Relaxed structures: Fm-3m ThO2(111) on P63/mmc InSe(0001)

1 cell of ThO2(111) on 1 of InSe(0001), with [1-10] along [11-20]; the film is strained by +1.8% and +1.8% in the plane and −2.1% along its normal. The learned potential PET-MAD placed the film on the substrate, for up to three pairs of terminations. DFT then relaxed up to 6 Å on each side of the interface, with the rest of the substrate held and the rest of the film rigid, and the same atoms of each slab alone.

The interface (6 In, 12 O, 6 Se and 6 Th atoms), relaxed in r2SCAN+rVV10:
30
Lattice="4.0256 0 0 -2.0128 3.4863 0 0 0 56" pbc="T T F"
Se 0.006 2.33 6.996
In 2.019 1.17 8.265
In 2.013 1.162 11.063
Se 0 2.324 12.331
Se 2.013 1.162 15.46
In 0 2.324 16.727
In 0 2.324 19.518
Se 2.013 1.162 20.786
Se 0 2.324 23.915
In 2.013 1.162 25.18
In 2.013 1.16 27.966
Se 0.001 2.323 29.209
O 4.025 0 31.879
Th 0 2.324 32.604
O 2.012 1.162 33.4
O 0 2.324 34.941
Th 2.013 1.162 35.742
O 0 0 36.519
O 2.013 1.162 38.141
Th 2.012 3.486 38.912
O 0 2.324 39.686
O -2.013 3.486 41.299
Th 0 2.324 42.07
O 2.013 1.162 42.844
O 0 2.324 44.457
Th 2.009 1.162 45.243
O 2.013 3.485 46.035
O 2.011 1.165 47.539
Th 2.009 3.485 48.352
O -0.005 2.326 49.034

The strained slab of Fm-3m ThO2(111) alone (12 O and 6 Th atoms), relaxed in r2SCAN+rVV10:
18
Lattice="4.0256 0 0 -2.0128 3.4863 0 0 0 30.24" pbc="T T F"
O 2.01 3.484 6.525
Th -0.002 2.321 7.238
O 2.01 1.16 8.038
O -0.003 2.321 9.568
Th 2.01 1.159 10.372
O 2.009 3.483 11.152
O 2.01 1.159 12.772
Th 2.009 3.483 13.543
O -0.003 2.321 14.317
O 2.01 3.483 15.93
Th -0.003 2.321 16.701
O 2.01 1.159 17.475
O -0.003 2.321 19.088
Th 2.006 1.159 19.874
O 2.01 3.483 20.666
O 2.009 1.162 22.17
Th 2.006 3.482 22.983
O -0.008 2.324 23.665
